Relaxed surfaces of In2HgSiSe4S2 (P-4)

Miller indices refer to the conventional cell with roughly a = 5.6 Å, c = 17.7 Å. A slab's termination, or an adsorbate's site, needn't be the most stable one. Unless it was free, the lattice is the bulk crystal's, which may come from another functional.

A (001) slab (2 Hg, 4 In, 4 S, 8 Se and 2 Si atoms), relaxed in r2SCAN+rVV10:
20
Lattice="5.4771 0 0 0 5.4771 0 0 0 29.2287" pbc="T T F"
S 4.255 1.148 7.162
S 1.222 4.329 7.162
Si 0 0 8.446
In 2.739 2.739 8.38
Se 1.078 1.416 9.964
Se 4.399 4.061 9.964
Hg 2.739 0 11.471
Se 4.297 1.568 12.935
Se 1.18 3.909 12.935
In 0 0 14.614
In 2.739 2.739 14.614
Se 1.568 1.18 16.294
Se 3.909 4.297 16.294
Hg 0 2.739 17.758
Se 4.061 1.078 19.264
Se 1.416 4.399 19.264
Si 0 0 20.783
In 2.739 2.739 20.849
S 1.148 1.222 22.066
S 4.329 4.255 22.066

A (001) slab (4 Hg, 8 In, 8 S, 16 Se and 4 Si atoms), relaxed in r2SCAN+rVV10 with the first 22 atoms held:
40
Lattice="5.4771 0 0 0 5.4771 0 0 0 46.9524" pbc="T T F"
In 0 0 14.614
In 2.739 2.739 14.614
Se 1.569 1.18 16.293
Se 3.909 4.297 16.293
Hg 0 2.739 17.757
Se 4.065 1.072 19.259
Se 1.412 4.405 19.259
Si 0 0 20.787
In 2.739 2.739 20.829
S 1.156 1.232 22.059
S 4.322 4.245 22.059
S 4.245 1.156 24.894
S 1.232 4.322 24.894
In 2.739 2.739 26.123
Si 0 0 26.165
Se 1.072 1.412 27.693
Se 4.405 4.065 27.693
Hg 2.739 0 29.195
Se 4.297 1.569 30.659
Se 1.18 3.909 30.659
In 0 0 32.338
In 2.739 2.739 32.338
S 4.255 1.148 7.162
S 1.222 4.329 7.162
Si 0 0 8.446
In 2.739 2.739 8.38
Se 1.078 1.416 9.964
Se 4.399 4.061 9.964
Hg 2.739 0 11.471
Se 4.297 1.568 12.935
Se 1.18 3.909 12.935
Se 1.568 1.18 34.017
Se 3.909 4.297 34.017
Hg 0 2.739 35.482
Se 4.061 1.078 36.988
Se 1.416 4.399 36.988
Si 0 0 38.506
In 2.739 2.739 38.573
S 1.148 1.222 39.79
S 4.329 4.255 39.79
